Relaxed structures: amorphous C60N20Si20 at 3.125 g/cm³

A learned potential made each cell by melting and quenching, and DFT then relaxed it at 0 K.

A cell of the glass, at a fixed density (C60N20Si20), relaxed in r2SCAN+rVV10:
100
Lattice="9.3988 0 0 0 9.3988 0 0 0 9.3988" pbc="T T T"
C 7.403 7.574 0.057
C 3.896 0.784 0.239
Si 2.211 7.842 0.353
C 1.775 1.548 0.525
C 4.204 2.322 0.55
Si 1.954 4.122 0.672
N 0.565 7.676 0.676
C 2.606 0.299 0.772
C 6.197 1.029 0.801
C 8.592 1.5 0.876
C 8.72 4.425 0.901
Si 4.909 7.741 0.871
C 5.027 0.135 1.141
C 7.12 6.695 1.052
C 2.826 2.623 1.197
N 3.427 7.06 1.25
C 0.522 1.284 1.256
C 5.538 2.343 1.371
C 7.967 5.622 1.422
C 7.507 0.792 1.477
C 5.982 3.81 1.575
C 7.422 4.272 1.801
N 5.973 6.813 1.847
N 1.96 5.098 2.038
C 4.845 4.314 2.239
Si 9.379 8.205 2.199
C 2.411 0.151 2.264
Si 0.3 5.495 2.309
Si 3.572 5.739 2.302
C 0.913 0.405 2.378
C 4.84 0.372 2.642
C 7.591 9.3 2.648
C 2.964 2.679 2.658
C 5.249 1.935 2.799
C 4.289 3.161 3.11
N 0.709 7.013 3.141
C 7.838 3.898 3.182
C 3.451 9.375 3.152
C 6.078 9.023 3.374
C 0.275 0.931 3.593
N 8.874 4.707 3.608
Si 5.716 7.062 3.571
C 6.383 1.946 3.723
C 8.437 0.378 3.802
C 2.243 2.407 3.773
N 4.058 6.428 3.791
C 7.368 2.885 4.009
C 1.013 1.931 4.227
C 6.358 0.631 4.498
C 3.277 9.177 4.563
C 4.17 3.32 4.682
N 6.632 6.174 4.739
Si 1.147 7.244 4.78
Si 8.285 5.665 4.921
N 7.718 0.352 4.967
C 3.035 2.639 4.96
C 2 8.79 5.169
Si 3.655 5.702 5.302
N 8.965 7.178 5.415
C 4.128 0.178 5.585
C 5.386 0.815 5.588
C 1.048 2.11 5.613
N 1.96 5.913 5.638
Si 8.113 2.834 5.719
C 4.631 4.185 5.754
C 2.319 2.287 6.129
N 8.584 4.442 6.061
Si 8.148 8.484 6.104
N 9.345 1.818 6.331
Si 6.078 6.496 6.384
N 4.421 6.706 6.376
C 2.006 9.248 6.496
C 5.691 1.654 6.602
N 6.677 8.031 6.722
C 3.425 0.015 6.875
C 6.833 2.51 6.928
Si 5.643 3.962 7.288
Si 0.616 0.706 7.442
Si 1.613 5.881 7.382
Si 3.78 7.729 7.487
C 2.698 2.133 7.594
N 6.588 5.366 7.588
N 8.864 8.904 7.644
Si 8.26 4.893 7.664
C 5.021 1.63 7.893
C 3.308 3.429 7.897
N 0.004 6.116 7.898
C 3.73 0.976 7.984
C 2.22 4.377 8.245
N 2.33 7.232 8.161
C 7.265 1.985 8.26
Si 6.455 8.572 8.319
C 1.471 1.988 8.513
C 4.606 3.039 8.564
N 4.973 7.786 8.622
C 6.264 1.017 8.688
C 0.967 3.418 8.689
Si 8.989 7.53 8.704
C 8.878 3.696 8.929
C 8.237 2.369 9.105

A cell of the glass, at a fixed density (C60N20Si20), relaxed in r2SCAN+rVV10:
100
Lattice="9.3988 0 0 0 9.3988 0 0 0 9.3988" pbc="T T T"
C 7.718 4.257 0.14
C 9.34 2.411 0.221
C 7.858 2.627 0.197
C 2.146 3.697 0.208
N 6.473 8.999 0.261
C 8.897 0.013 0.494
C 9.162 6.806 0.846
C 1.951 1.022 0.862
C 5.029 5.328 0.889
C 7.466 0.236 1.093
C 0.392 1.225 1.055
C 2.662 2.456 1.087
N 5.766 1.889 1.204
C 6.201 6.278 1.199
C 9.276 8.148 1.204
C 7.21 1.805 1.338
C 3.464 8.149 1.271
C 7.359 5.202 1.518
C 2.3 4.681 1.569
C 3.66 5.475 1.613
C 2.73 9.391 1.743
Si 4.482 2.724 1.853
C 8.567 6.046 2.069
C 3.357 6.845 2.138
C 4.73 4.587 2.159
C 2.19 3.279 2.343
C 5.849 7.199 2.301
C 4.497 7.766 2.389
C 0.055 1.602 2.503
C 1.508 5.6 2.532
C 7.483 9.079 2.495
C 8.864 8.404 2.593
C 7.916 2.004 2.688
C 0.789 2.895 2.741
C 6.961 4.408 2.746
C 3.165 0.167 3.034
C 9.315 3.861 3.025
C 0.186 5.253 3.008
C 2.228 6.632 3.05
C 8.212 7.117 3.141
C 6.857 7.823 3.166
C 7.935 3.427 3.306
C 5.726 4.684 3.252
N 4.219 8.741 3.417
C 9.181 0.316 3.543
C 7.726 0.745 3.531
N 4.543 2.293 3.568
Si 3.068 3.093 3.95
C 2.335 0.62 4.15
N 2.086 1.836 4.602
Si 8.793 6.254 4.743
C 6.596 8.325 4.728
C 6.929 0.493 4.772
Si 5.481 1.638 4.826
Si 2.227 7.312 4.788
C 1.651 8.989 4.801
C 0.303 9.179 4.82
N 3.421 4.423 4.939
Si 5.174 4.534 4.983
Si 4.772 8.497 5.057
Si 7.947 3.363 5.179
N 6.178 3.079 5.615
N 3.719 7.305 5.623
N 8.063 4.967 5.679
C 7.666 7.72 5.66
N 4.507 0.64 5.818
N 8.731 1.924 5.759
N 1.096 6.418 5.788
C 8.724 8.791 5.909
Si 1.033 2.162 6
Si 2.092 4.898 6.019
C 7.947 0.72 6.07
N 0.994 3.762 6.149
N 5.583 5.61 6.216
Si 7.152 5.632 6.986
Si 4.286 6.395 6.955
Si 3.669 1.333 7.132
N 1.971 1.344 7.162
C 7.591 7.396 7.266
N 4.26 2.908 7.35
Si 5.996 3.129 7.425
N 2.905 5.467 7.432
C 8.957 8.187 7.37
C 7.834 0.871 7.593
Si 0.987 7.013 7.67
N 4.874 7.351 8.199
N 2.114 8.202 8.207
C 8.915 0.063 8.296
C 7.079 1.905 8.258
Si 3.555 4.135 8.385
Si 1.428 0.407 8.451
N 4.166 0.526 8.544
C 6.589 4.589 8.461
Si 6.465 7.465 8.89
Si 3.674 8.298 8.894
C 5.157 4.652 9.024
C 9.161 4.658 9.14
C 0.162 6.027 9.103
Si 5.655 0.977 9.163
C 0.663 3.558 9.292

A cell of the glass, at a fixed density (C60N20Si20), relaxed in r2SCAN+rVV10:
100
Lattice="9.3988 0 0 0 9.3988 0 0 0 9.3988" pbc="T T T"
C 9.022 2.158 0.107
Si 4.685 6.012 0.443
Si 6.979 7.793 0.406
Si 3.471 1.53 0.621
N 6.341 6.251 0.636
N 5.77 8.927 0.672
Si 2.508 4.251 0.782
Si 7.365 4.918 0.766
N 4.197 4.469 0.894
Si 0.114 6.946 0.894
Si 6.434 1.09 0.964
N 5.004 1.962 1.121
N 2.239 2.598 1.207
N 8.32 8.166 1.351
N 3.173 0.123 1.485
N 8.769 5.537 1.479
N 3.876 7.035 1.476
Si 1.553 9.11 1.486
Si 0.628 2.187 1.748
Si 4.544 8.572 1.78
Si 4.988 3.425 1.939
N 6.69 3.79 1.907
N 1.244 7.558 2.044
N 1.915 5.073 2.146
N 7.367 1.163 2.428
N 0.597 0.665 2.489
Si 2.571 6.607 2.473
Si 8.468 9.267 2.63
Si 0.314 4.879 2.734
N 9.299 3.246 2.844
Si 7.651 2.789 2.916
C 5.119 8.757 3.585
C 4.165 3.011 3.681
C 5.613 6.47 3.948
C 4.584 7.395 3.93
N 8.168 8.274 3.991
C 4.404 0.534 4.08
C 4.953 1.847 4.114
C 4.429 4.39 4.103
C 5.631 5.093 4.199
N 0.137 5.672 4.205
C 3.147 7.268 4.2
C 2.817 2.758 4.317
Si 6.557 7.93 4.396
C 3.114 0.394 4.483
C 3.222 4.915 4.573
Si 0.024 7.322 4.634
C 2.502 8.555 4.591
C 7.089 3.019 4.662
C 2.392 1.561 4.817
C 6.068 1.976 4.816
C 2.356 3.918 4.891
C 6.701 4.424 4.927
C 1.233 8.572 5.042
C 3.027 6.176 5.18
C 8.146 2.431 5.477
C 6.549 0.921 5.652
C 1.309 1.512 5.717
C 0.707 0.278 5.795
C 7.9 1.07 5.802
Si 0.058 5.238 5.929
C 1.546 4.096 6.096
C 7.086 4.97 6.104
N 9.137 6.848 6.268
C 6.252 7.506 6.287
C 8.848 3.134 6.384
C 8.782 0.155 6.469
C 0.919 2.755 6.542
C 2.905 6.078 6.504
C 6.191 6.041 6.642
C 5.641 0.474 6.716
Si 7.982 7.873 6.804
C 5.25 8.496 6.764
C 8.172 4.384 6.965
C 2.505 4.775 7.156
C 3.975 8.315 7.241
C 5.232 5.431 7.413
C 5.085 1.467 7.498
C 3.547 3.728 7.475
C 4.927 3.979 7.452
C 3.329 7.024 7.543
C 5.746 2.793 7.717
C 3.177 9.343 7.776
C 2.951 2.527 7.859
C 3.711 1.283 8.02
C 1.485 2.561 8.001
N 4.343 6.21 8.211
Si 8.673 0.243 8.329
C 6.969 2.793 8.342
C 2.095 7.376 8.33
C 2.016 8.783 8.34
N 7.866 8.086 8.426
C 7.802 4.06 8.496
C 1.7 5.038 8.495
C 0.921 3.835 8.636
C 0.737 1.495 8.714
C 1.242 6.431 8.83
C 1.031 0.102 9.087
C 7.622 1.62 9.062
C 9.076 3.531 9.053

A cell of the glass, at a fixed density (C60N20Si20), relaxed in r2SCAN+rVV10:
100
Lattice="9.3988 0 0 0 9.3988 0 0 0 9.3988" pbc="T T T"
C 2.574 2.953 0.073
C 6.333 4.434 0.275
C 7.456 5.174 0.281
Si 8.21 8.982 0.334
C 5.208 1.967 0.36
N 0.492 6.147 0.383
C 1.776 6.807 0.462
N 2.892 9.369 0.477
C 0.292 2.006 0.636
C 6.734 1.991 0.554
C 4.278 5.464 0.995
N 0.329 8.795 1.105
C 5.367 4.646 1.299
C 3.126 2.813 1.391
C 7.768 5.904 1.418
C 9.049 6.35 1.472
C 4.453 2.378 1.569
C 8.878 2.767 1.614
Si 5.795 7.849 1.594
C 7.523 2.443 1.684
N 7.234 8.767 1.724
C 2.382 6.893 1.834
Si 3.017 8.698 2.045
Si 0.668 0.747 2.078
C 3.52 6.014 2.052
N 2.434 3.205 2.53
C 6.769 6.035 2.519
N 4.605 8.631 2.515
Si 0.737 3.726 2.746
C 5.941 4.741 2.663
C 0.129 6.702 2.764
N 2.089 0.41 2.977
C 4.938 2.084 2.98
C 1.482 6.81 2.996
Si 6.588 3.014 3.101
C 3.9 5.836 3.317
Si 7.809 8.878 3.317
N 9.014 0.663 3.45
C 4.853 4.829 3.702
Si 4.92 0.358 3.752
Si 3.769 3.229 3.785
C 7.289 6.402 3.84
C 8.605 7.112 3.854
C 2.031 6.976 4.275
N 6.466 9.2 4.267
N 0.552 3.238 4.366
N 7.499 2.826 4.521
C 3.272 6.363 4.467
Si 1.966 0.17 4.685
Si 8.874 1.78 4.749
N 3.658 0.001 4.923
C 6.633 6.061 5.006
C 5.293 5.238 5.113
C 9.294 7.376 5.16
N 3.217 2.771 5.303
C 1.341 7.814 5.27
C 3.993 5.918 5.548
Si 1.603 3.046 5.66
Si 6.526 0.146 5.934
N 1.073 1.357 5.87
N 5.653 1.578 6.003
Si 6.711 2.894 6.012
N 8.147 0.722 6.105
C 5.496 4.182 6.169
C 7.419 6.25 6.178
C 8.604 7.044 6.274
Si 3.823 8.856 6.516
Si 4.318 2.381 6.722
C 2.01 7.845 6.709
N 5.528 8.348 6.674
C 3.551 5.678 6.903
Si 0.055 0.653 7.199
C 1.495 4.194 7.231
C 3.007 4.208 7.423
C 5.801 4.884 7.444
C 7.059 5.694 7.398
C 2.347 6.491 7.37
N 3.71 0.808 7.548
C 1.169 5.591 7.483
C 0.871 8.442 7.612
C 9.024 7.432 7.688
C 7.314 3.006 7.871
C 4.729 5.883 7.879
Si 6.087 7.441 8.009
C 8.568 3.796 8.059
C 0.554 3.454 8.16
C 8.18 5.227 8.341
C 6.05 3.801 8.403
C 0.02 6.089 8.36
N 7.831 8.01 8.373
C 4.878 2.921 8.548
C 3.511 3.457 8.486
C 7.496 1.879 8.788
C 2.71 6.431 8.842
C 8.772 1.21 8.934
Si 4.367 0.344 9.086
C 3.95 5.879 9.104
C 1.212 2.818 9.226
Si 1.53 8.55 9.326
N 5.37 8.287 9.354
